Relaxed surfaces of SnO2 (Pa-3)

Miller indices refer to the conventional cell with roughly a = 5.1 Å. A slab's termination, or an adsorbate's site, needn't be the most stable one. Unless it was free, the lattice is the bulk crystal's, which may come from another functional.

A (111) slab (32 O and 16 Sn atoms), relaxed in r2SCAN:
48
Lattice="7.2135 0 0 3.6068 6.2471 0 0 0 25.1155" pbc="T T F"
O 4.757 0.657 7.063
O 1.798 1.799 7.063
O 4.266 3.791 7.063
O 7.214 4.165 7.786
Sn 3.607 2.082 7.898
O 0 0 8.056
Sn 7.418 2.089 8.205
Sn 5.313 5.025 8.205
Sn 8.909 5.38 8.205
O 2.965 0.238 9.074
O 5.525 2.449 9.074
O 2.331 3.56 9.074
O 7.925 1.677 10.145
O 4.704 4.793 10.145
O 9.012 6.024 10.145
O 7.214 4.165 10.928
Sn 3.547 0.005 11.059
O 3.607 2.082 11.086
Sn 5.436 3.07 11.059
Sn 1.837 3.173 11.059
Sn 0 0 11.15
O 1.798 0.281 12.136
O 6.071 1.416 12.136
O 2.951 4.55 12.136
O 8.356 2.748 12.98
O 5.416 3.884 12.98
O 7.869 5.862 12.98
O 3.607 2.082 14.03
Sn 7.214 4.165 13.965
Sn 5.376 0.992 14.057
Sn 1.778 1.095 14.057
Sn 3.666 4.16 14.057
O 0 0 14.188
O 6.502 2.488 14.97
O 9.021 4.387 14.97
O 6.117 5.619 14.97
O 4.883 0.604 16.042
O 1.689 1.716 16.042
O 4.249 3.927 16.042
Sn 7.009 2.076 16.91
Sn 9.125 5.032 16.91
Sn 5.507 5.386 16.91
O 7.214 4.165 17.059
Sn 3.607 2.082 17.218
O 0 0 17.33
O 2.948 0.374 18.052
O 5.416 2.366 18.052
O 2.457 3.507 18.052

A (201) slab (40 O and 20 Sn atoms), relaxed in r2SCAN:
60
Lattice="5.1007 0 0 0 11.4056 0 0 0 25.2764" pbc="T T F"
O 1.054 1.069 6.989
O 4.359 3.678 7.167
O 1.182 6.932 7.184
Sn 0.238 5.287 7.745
O 4.018 10.39 7.888
Sn 2.318 11.351 7.956
Sn 0.09 2.257 8.337
O 1.587 3.708 8.283
O 3.51 5.929 8.547
O 1.49 9.533 8.525
Sn 2.303 7.617 8.758
O 3.407 1.385 8.998
O 0.978 0.59 9.609
O 1.03 5.871 9.582
O 4.163 8.196 9.678
Sn 4.951 10.104 9.667
Sn 2.649 4.484 9.796
O 4.434 3.556 10.065
O 1.649 7.99 10.689
O 3.273 10.602 10.819
Sn 2.559 1.143 10.909
O 1.773 3.021 10.984
Sn 5.053 6.857 11.034
O 3.348 5.761 11.316
O 0.704 10.21 11.657
O 4.315 1.491 11.914
Sn 0.005 3.43 12.021
Sn 2.471 9.167 12.126
O 0.804 5.344 12.188
O 4.25 8.086 12.475
O 1.699 1.039 12.801
O 3.354 3.781 13.088
Sn 5.021 11.363 13.15
Sn 2.555 5.695 13.256
O 1.764 7.634 13.362
O 3.254 10.32 13.619
O 0.798 3.364 13.961
Sn 2.502 2.268 14.242
O 4.323 6.103 14.292
Sn 0.009 7.981 14.367
O 0.723 9.928 14.458
O 4.2 1.134 14.587
O 1.883 5.568 15.212
Sn 0.098 4.64 15.481
O 1.612 0.928 15.598
Sn 2.401 10.426 15.61
O 3.581 3.253 15.695
O 3.528 8.535 15.667
O 0.856 7.739 16.278
Sn 4.854 1.507 16.519
O 0.96 3.195 16.729
O 4.041 10.997 16.751
Sn 2.64 6.867 16.939
O 4.138 5.416 16.994
Sn 4.868 9.179 17.321
O 1.467 10.14 17.388
Sn 2.789 3.837 17.531
O 3.732 2.192 18.093
O 1.808 5.447 18.109
O 3.604 8.056 18.287

A (311) slab (56 O and 28 Sn atoms), relaxed in r2SCAN:
84
Lattice="7.2135 0 0 3.6068 11.9623 0 0 0 25.5386" pbc="T T F"
O 5.176 11.121 7.118
O 3.195 4.784 7.235
O 6.897 8.995 7.844
O 4.155 0.646 7.928
O 5.517 3.162 8.016
Sn 6.929 10.888 8.208
Sn 4.953 5.01 8.309
O 6.99 5.799 8.251
O 4.843 7.034 8.299
Sn 1.717 5.342 8.351
Sn 3.799 11.081 8.46
O 8.996 7.398 8.701
O 7.074 1.06 8.89
O 9.187 10.549 9.06
Sn 5.112 1.718 9.31
Sn 6.935 7.638 9.289
O 8.247 3.775 9.53
O 4.38 9.51 9.619
Sn 3.554 7.623 9.738
O 5.641 11.765 9.707
O 3.16 5.545 9.816
Sn 1.448 1.835 9.96
O 3.379 2.619 10.074
O 5.403 4.545 10.337
O 7.156 9.586 10.517
O 5.432 7.401 10.756
O 4.67 0.421 11.033
O 7.906 6.31 11.095
Sn 8.974 10.388 11.141
O 6.813 2.338 11.165
Sn 7.215 4.413 11.246
Sn 5.38 10.312 11.243
Sn 3.624 4.323 11.336
O 9.661 8.415 11.282
O 3.589 11.333 11.558
O 1.821 1.339 11.899
O 1.812 4.036 12.29
O 3.599 6.111 12.411
O 4.308 3.033 12.748
O 4.736 9.056 12.704
Sn 3.607 1.087 12.769
Sn 7.214 1.087 12.769
O 6.085 5.082 12.834
Sn 5.41 7.069 12.769
Sn 9.017 7.069 12.769
O 6.512 11.105 12.79
O 7.221 8.027 13.128
O 9.009 10.101 13.248
O 5.392 0.836 13.64
O 7.232 2.804 13.981
Sn 7.196 9.814 14.203
Sn 5.44 3.825 14.296
O 8.373 5.722 14.257
Sn 3.605 9.724 14.292
Sn 1.846 3.749 14.398
O 2.914 7.827 14.443
O 4.008 11.799 14.373
O 2.544 1.754 14.506
O 5.388 6.736 14.782
O 3.665 4.551 15.021
O 5.417 9.592 15.201
O 7.441 11.518 15.464
Sn 5.766 0.34 15.579
O 7.66 8.592 15.723
O 5.179 2.373 15.832
Sn 7.266 6.514 15.8
O 6.441 4.628 15.919
O 9.787 10.362 16.009
Sn 2.101 0.457 16.229
Sn 3.885 6.499 16.249
O 1.633 3.588 16.478
O 7.353 1.115 16.649
O 9.038 6.739 16.837
Sn 7.021 3.057 17.079
O 5.977 7.103 17.239
Sn 9.103 8.795 17.188
Sn 5.867 9.128 17.229
Sn 3.892 3.249 17.331
O 3.831 8.338 17.288
O 5.303 10.975 17.523
O 3.058 1.528 17.61
O 3.923 5.142 17.695
O 7.626 9.353 18.304
O 5.645 3.016 18.421

A (312) slab (64 O and 32 Sn atoms), relaxed in r2SCAN with the first 36 atoms held:
96
Lattice="8.8347 0 0 -2.9449 11.0189 0 0 0 25.4304" pbc="T T F"
O 6.89 2.977 11.037
O 4.889 4.803 10.985
Sn 0 0 11.23
O 3.001 0 11.23
O 5.834 0 11.23
O 1 1.826 11.178
Sn 2.945 5.509 11.23
O 4.889 9.192 11.282
O -1 8.042 11.422
O 1 6.215 11.474
Sn 2.945 1.968 11.911
Sn 5.89 7.477 11.911
O 1.945 8.739 12.348
O 3.945 6.912 12.4
O 6.89 5.762 12.541
O 4.889 2.109 12.645
O 0.056 3.935 12.593
O 2.889 3.935 12.593
Sn 5.89 3.935 12.593
Sn 0 9.445 12.593
O 7.834 0.958 12.785
O -1.945 10.151 12.837
Sn 5.89 0.394 13.275
Sn 0 5.903 13.275
O 1.945 1.655 13.712
O 1 10.848 13.764
O 3.945 9.697 13.904
Sn 0 2.361 13.956
O 1.945 6.044 14.008
O -0.056 7.871 13.956
Sn 2.945 7.871 13.956
O 5.946 7.871 13.956
O 4.889 4.894 14.149
O 6.89 3.067 14.201
Sn 2.945 4.329 14.638
Sn 5.89 9.838 14.638
O 5.903 10.161 7.072
O 5.151 6.664 7.504
O 2.412 1.084 7.945
O 1.257 6.553 8.031
Sn 0.348 0.736 8.137
Sn 3.182 6.802 8.056
O 3.668 4.706 8.184
O -1.003 8.144 8.295
Sn 5.895 8.489 8.318
O 0.528 2.754 8.47
O 6.009 3.212 8.484
O 3.862 8.825 8.545
Sn 2.608 3.072 8.636
O 4.999 0.199 8.675
Sn 5.798 5.082 9.114
Sn 0.251 10.647 9.244
O 7.751 0.79 9.579
O -0.952 5.216 9.607
O -1.862 10.386 9.556
Sn 0.035 7.082 9.677
Sn 5.854 1.635 9.772
O 1.095 8.895 9.76
O 5.862 7.016 9.902
O 3.075 7.032 10.021
O 3.804 2.268 10.075
O 1.846 4.192 10.117
Sn -0.054 3.569 10.523
Sn 2.996 9.08 10.5
O 0.991 3.744 15.207
O -0.822 5.836 15.154
O -0.036 0.769 15.266
O 5.812 0.863 15.319
Sn 2.894 0.678 15.399
Sn 5.928 6.215 15.397
O -1.089 9.883 15.449
O 3.681 2.628 15.593
O 4.073 7.135 15.56
O 1.939 8.557 15.646
Sn -0.119 8.136 15.96
O 4.839 9.748 16.375
Sn 5.943 2.592 16.558
O 3.087 4.969 16.584
Sn -0.169 4.603 16.735
O 6.429 4.678 16.712
O -2.022 7.673 16.707
Sn 2.769 10.308 16.725
O 0.858 10.68 16.882
O 7.96 2.701 16.962
O 1.759 1.43 17.094
O 0.774 6.678 17.138
Sn 2.853 6.924 17.207
Sn -0.201 0.764 17.326
Sn 2.758 3.162 17.546
O 6.626 0.779 17.765
Sn 5.317 8.576 17.97
O 4.594 2.757 18.083
O 3.103 8.804 18.058
O 1.128 4.089 18.219
O 4.629 6.749 18.242
O -2.678 10.244 18.608
